Relaxed crystal structures

CsHg3Cl5 (I4mm), relaxed in r2SCAN+rVV10:
{"group": "I4mm", "cell": {"a": 4.37, "c": 27.11}, "sites": [["Cs", "2a", 0, 0, 0.5], ["Cl", "2a", 0, 0, 0.0496], ["Hg", "2a", 0, 0, 0.1398], ["Hg", "2a", 0, 0, 0.2348], ["Cl", "2a", 0, 0, 0.332], ["Cl", "2a", 0, 0, 0.6304], ["Cl", "2a", 0, 0, 0.7559], ["Hg", "2a", 0, 0, 0.842], ["Cl", "2a", 0, 0, 0.9278]]}

CsHg4Cl5 (I4mm), relaxed in r2SCAN+rVV10:
{"group": "I4mm", "cell": {"a": 4.346, "c": 32.833}, "sites": [["Cs", "2a", 0, 0, 0.5], ["Cl", "2a", 0, 0, 0.0399], ["Hg", "2a", 0, 0, 0.1149], ["Hg", "2a", 0, 0, 0.1934], ["Cl", "2a", 0, 0, 0.2743], ["Cl", "2a", 0, 0, 0.6062], ["Cl", "2a", 0, 0, 0.7118], ["Hg", "2a", 0, 0, 0.7842], ["Hg", "2a", 0, 0, 0.8622], ["Cl", "2a", 0, 0, 0.9354]]}

CsHg2Cl5 (C2/m), relaxed in r2SCAN+rVV10:
{"group": "C2/m", "cell": {"a": 13.021, "b": 4.612, "c": 8.21, "beta": 107.85}, "sites": [["Cl", "2a", 0, 0, 0], ["Cs", "2c", 0, 0, 0.5], ["Hg", "4i", 0.6461, 0, 0.082], ["Cl", "4i", 0.6569, 0, 0.3701], ["Cl", "4i", 0.672, 0, 0.8101]]}

CsHg4Cl5 (Immm), relaxed in r2SCAN+rVV10:
{"group": "Immm", "cell": {"a": 12.969, "b": 4.357, "c": 11.056}, "sites": [["Cl", "2a", 0, 0, 0], ["Cs", "2c", 0, 0, 0.5], ["Hg", "8m", 0.3346, 0, 0.3854], ["Cl", "8m", 0.3479, 0, 0.1675]]}

CsHg3Cl5 (Cmcm), relaxed in r2SCAN+rVV10:
{"group": "Cmcm", "cell": {"a": 6.15, "b": 27.258, "c": 6.257}, "sites": [["Cs", "4c", 0, 0.4126, 0.25], ["Hg", "4c", 0, 0.1455, 0.25], ["Hg", "4c", 0, 0.051, 0.25], ["Hg", "4c", 0, 0.7508, 0.25], ["Cl", "4c", 0, 0.2402, 0.25], ["Cl", "4c", 0, 0.9619, 0.25], ["Cl", "4c", 0, 0.5433, 0.25], ["Cl", "4c", 0, 0.6655, 0.25], ["Cl", "4c", 0, 0.8363, 0.25]]}

CsHg3Cl6 (I4/mmm), relaxed in r2SCAN+rVV10:
{"group": "I4/mmm", "cell": {"a": 4.359, "c": 60.356}, "sites": [["Hg", "4e", 0, 0, 0.022], ["Cl", "4e", 0, 0, 0.0661], ["Cs", "4e", 0, 0, 0.1424], ["Cl", "4e", 0, 0, 0.198], ["Cl", "4e", 0, 0, 0.2583], ["Hg", "4e", 0, 0, 0.2965], ["Cl", "4e", 0, 0, 0.3368], ["Cl", "4e", 0, 0, 0.3916], ["Hg", "4e", 0, 0, 0.43], ["Cl", "4e", 0, 0, 0.4693]]}

Cs2Hg5Cl12 (C2/m), relaxed in r2SCAN+rVV10:
{"group": "C2/m", "cell": {"a": 29.954, "b": 4.553, "c": 8.173, "beta": 97}, "sites": [["Hg", "2a", 0, 0, 0], ["Cl", "4i", 0.0094, 0, 0.2855], ["Hg", "4i", 0.5804, 0, 0.3179], ["Cl", "4i", 0.5725, 0, 0.0238], ["Cl", "4i", 0.5773, 0, 0.6021], ["Cl", "4i", 0.1436, 0, 0.3342], ["Cs", "4i", 0.1464, 0, 0.826], ["Hg", "4i", 0.705, 0, 0.3482], ["Cl", "4i", 0.7103, 0, 0.0666], ["Cl", "4i", 0.7177, 0, 0.6387]]}

Cs2Hg5Br2Cl10 (C2/m), relaxed in r2SCAN+rVV10:
{"group": "C2/m", "cell": {"a": 29.941, "b": 4.706, "c": 8.116, "beta": 97.25}, "sites": [["Hg", "2a", 0, 0, 0], ["Cl", "4i", 0.0091, 0, 0.2878], ["Hg", "4i", 0.5775, 0, 0.3203], ["Cl", "4i", 0.5695, 0, 0.0237], ["Cl", "4i", 0.5764, 0, 0.608], ["Br", "4i", 0.1431, 0, 0.3322], ["Cs", "4i", 0.1461, 0, 0.8283], ["Hg", "4i", 0.7065, 0, 0.347], ["Cl", "4i", 0.7109, 0, 0.062], ["Cl", "4i", 0.7188, 0, 0.6405]]}

Cs2Hg5Br2Cl10 (C2/m), relaxed in r2SCAN:
{"group": "C2/m", "cell": {"a": 31.381, "b": 4.734, "c": 8.171, "beta": 97.35}, "sites": [["Hg", "2a", 0, 0, 0], ["Cl", "4i", 0.011, 0, 0.2849], ["Hg", "4i", 0.5797, 0, 0.3171], ["Cl", "4i", 0.57, 0, 0.0238], ["Cl", "4i", 0.5788, 0, 0.6027], ["Br", "4i", 0.1439, 0, 0.3297], ["Cs", "4i", 0.1467, 0, 0.8256], ["Hg", "4i", 0.706, 0, 0.3457], ["Cl", "4i", 0.7098, 0, 0.0624], ["Cl", "4i", 0.7188, 0, 0.6364]]}
